Relaxed surfaces of ZrGe2 (Cmcm)

Miller indices refer to the conventional cell with roughly a = 3.8 Å, b = 15.0 Å, c = 3.8 Å. A slab's termination, or an adsorbate's site, needn't be the most stable one. Unless it was free, the lattice is the bulk crystal's, which may come from another functional.

A (010) slab with H added as an adsorbate (32 Ge, 1 H and 16 Zr atoms), relaxed in r2SCAN with the first 24 atoms held:
49
Lattice="0 7.6291 0 -7.5402 -3.8145 0 0 0 28.483" pbc="T T F"
Ge -6.598 0 6.385
Ge -2.828 0 6.385
Ge -6.598 3.815 6.385
Ge -2.828 3.815 6.385
Zr -4.713 -1.907 7.007
Zr -4.713 1.907 7.007
Zr -0.943 1.907 7.007
Zr -0.943 5.722 7.007
Ge -6.598 -1.907 9.196
Ge -4.713 0 9.189
Ge -0.943 0 9.189
Ge -6.598 1.907 9.196
Ge -2.828 1.907 9.196
Ge -4.713 3.815 9.189
Ge -0.943 3.815 9.189
Ge -2.828 5.722 9.196
Zr -6.598 0 11.387
Zr -2.828 0 11.387
Zr -6.598 3.815 11.387
Zr -2.828 3.815 11.387
Ge -4.713 -1.907 12.108
Ge -4.713 1.907 12.108
Ge -0.943 1.907 12.108
Ge -0.943 5.722 12.108
Ge -6.598 -1.904 13.881
Ge -6.598 1.904 13.881
Ge -2.828 1.904 13.881
Ge -2.828 5.725 13.881
Zr -4.713 0 14.594
Zr -0.935 0 14.589
Zr -4.713 3.815 14.586
Zr -0.951 3.815 14.589
Ge -4.713 -1.902 16.797
Ge -6.611 0 16.795
Ge -2.815 0 16.795
Ge -4.713 1.902 16.797
Ge -0.943 1.907 16.779
Ge -6.596 3.815 16.805
Ge -2.83 3.815 16.805
Ge -0.943 5.722 16.779
Zr -6.594 -1.907 18.969
Zr -6.594 1.907 18.969
Zr -2.831 1.907 18.969
Zr -2.831 5.722 18.969
Ge -4.713 0 19.596
Ge -0.938 0 19.558
Ge -0.947 3.815 19.558
Ge -4.713 3.815 20.045
H -4.713 3.815 21.601

A (010) slab with H added as an adsorbate (32 Ge, 1 H and 16 Zr atoms), relaxed in r2SCAN with the first 24 atoms held:
49
Lattice="0 7.6291 0 -7.5402 -3.8145 0 0 0 28.483" pbc="T T F"
Ge -6.598 0 6.385
Ge -2.828 0 6.385
Ge -6.598 3.815 6.385
Ge -2.828 3.815 6.385
Zr -4.713 -1.907 7.007
Zr -4.713 1.907 7.007
Zr -0.943 1.907 7.007
Zr -0.943 5.722 7.007
Ge -6.598 -1.907 9.196
Ge -4.713 0 9.189
Ge -0.943 0 9.189
Ge -6.598 1.907 9.196
Ge -2.828 1.907 9.196
Ge -4.713 3.815 9.189
Ge -0.943 3.815 9.189
Ge -2.828 5.722 9.196
Zr -6.598 0 11.387
Zr -2.828 0 11.387
Zr -6.598 3.815 11.387
Zr -2.828 3.815 11.387
Ge -4.713 -1.907 12.108
Ge -4.713 1.907 12.108
Ge -0.943 1.907 12.108
Ge -0.943 5.722 12.108
Ge -6.597 -1.907 13.877
Ge -6.596 1.913 13.885
Ge -2.828 1.913 13.882
Ge -2.825 5.721 13.883
Zr -4.712 0.001 14.594
Zr -0.947 0.008 14.593
Zr -4.714 3.819 14.6
Zr -0.935 3.811 14.594
Ge -4.717 -1.906 16.793
Ge -6.593 0.001 16.801
Ge -2.829 0.006 16.799
Ge -4.703 1.913 16.794
Ge -0.946 1.91 16.792
Ge -6.604 3.812 16.807
Ge -2.819 3.811 16.793
Ge -0.941 5.724 16.774
Zr -6.585 1.937 18.949
Zr -2.792 5.74 18.939
Zr -6.548 -1.848 19.038
Zr -2.806 1.918 18.994
Ge -0.902 0.042 19.575
Ge -4.672 3.826 19.564
Ge -0.944 3.845 19.555
Ge -4.72 -0.02 19.816
H -5.643 -0.94 20.844

A (010) slab (32 Ge and 16 Zr atoms), relaxed in r2SCAN with the first 24 atoms held:
48
Lattice="0 7.6291 0 -7.5402 -3.8145 0 0 0 28.483" pbc="T T F"
Ge -6.598 0 6.385
Ge -2.828 0 6.385
Ge -6.598 3.815 6.385
Ge -2.828 3.815 6.385
Zr -4.713 -1.907 7.007
Zr -4.713 1.907 7.007
Zr -0.943 1.907 7.007
Zr -0.943 5.722 7.007
Ge -6.598 -1.907 9.196
Ge -4.713 0 9.189
Ge -0.943 0 9.189
Ge -6.598 1.907 9.196
Ge -2.828 1.907 9.196
Ge -4.713 3.815 9.189
Ge -0.943 3.815 9.189
Ge -2.828 5.722 9.196
Zr -6.598 0 11.387
Zr -2.828 0 11.387
Zr -6.598 3.815 11.387
Zr -2.828 3.815 11.387
Ge -4.713 -1.907 12.108
Ge -4.713 1.907 12.108
Ge -0.943 1.907 12.108
Ge -0.943 5.722 12.108
Ge -6.598 -1.907 13.88
Ge -6.598 1.907 13.88
Ge -2.827 1.907 13.88
Ge -2.827 5.722 13.88
Zr -4.713 0 14.598
Zr -0.943 0 14.599
Zr -4.713 3.815 14.598
Zr -0.942 3.815 14.599
Ge -4.713 -1.907 16.788
Ge -6.596 0 16.801
Ge -2.829 0 16.801
Ge -4.713 1.907 16.788
Ge -0.943 1.907 16.79
Ge -6.599 3.815 16.799
Ge -2.826 3.815 16.799
Ge -0.943 5.722 16.79
Zr -6.598 -1.907 18.982
Zr -6.598 1.907 18.982
Zr -2.827 1.907 18.982
Zr -2.827 5.722 18.982
Ge -4.713 0 19.591
Ge -0.943 0 19.593
Ge -4.713 3.815 19.591
Ge -0.942 3.815 19.593
